Relaxed crystal structures

La2MgTiO6 (R-3), relaxed in r2SCAN:
{"group": "R-3", "cell": {"a": 5.591, "c": 13.457}, "sites": [["La", "6c", 0, 0, 0.2501], ["Ti", "3a", 0, 0, 0], ["Mg", "3b", 0, 0, 0.5], ["O", "18f", 0.0915, 0.3233, 0.082]]}

Ac2MgTiO6 (R-3), relaxed in r2SCAN:
{"group": "R-3", "cell": {"a": 5.659, "c": 13.728}, "sites": [["Ac", "6c", 0, 0, 0.2501], ["Ti", "3a", 0, 0, 0], ["Mg", "3b", 0, 0, 0.5], ["O", "18f", 0.1164, 0.324, 0.0816]]}

MgCm2TiO6 (R-3), relaxed in r2SCAN:
{"group": "R-3", "cell": {"a": 5.547, "c": 13.215}, "sites": [["Cm", "6c", 0, 0, 0.248], ["Ti", "3a", 0, 0, 0], ["Mg", "3b", 0, 0, 0.5], ["O", "18f", 0.0775, 0.3217, 0.0831]]}

Ra2ThTiO6 (Fm-3m), relaxed in r2SCAN:
{"group": "Fm-3m", "cell": {"a": 8.601}, "sites": [["Ra", "8c", 0.25, 0.25, 0.25], ["Ti", "4a", 0, 0, 0], ["Th", "4b", 0.5, 0.5, 0.5], ["O", "24e", 0.232, 0, 0]]}

BeCm2TiO6 (R3), relaxed in r2SCAN:
{"group": "R3", "cell": {"a": 5.367, "c": 14.966}, "sites": [["Cm", "3a", 0, 0, 0.252], ["Cm", "3a", 0, 0, 0.7574], ["Ti", "3a", 0, 0, -0.0234], ["Be", "3a", 0, 0, 0.5333], ["O", "9b", 0.0673, 0.329, 0.033], ["O", "9b", 0.901, 0.6609, 0.8788]]}

BeCm2TiO6 (R-3), relaxed in r2SCAN:
{"group": "R-3", "cell": {"a": 5.358, "c": 12.862}, "sites": [["Cm", "6c", 0, 0, 0.2519], ["Ti", "3a", 0, 0, 0], ["Be", "3b", 0, 0, 0.5], ["O", "18f", 0.1098, 0.3405, 0.0848]]}

Ac2NiTiO6 (R-3), relaxed in r2SCAN:
{"group": "R-3", "cell": {"a": 5.646, "c": 13.665}, "sites": [["Ac", "6c", 0, 0, 0.2504], ["Ti", "3a", 0, 0, 0], ["Ni", "3b", 0, 0, 0.5], ["O", "18f", 0.1183, 0.3244, 0.0817]]}
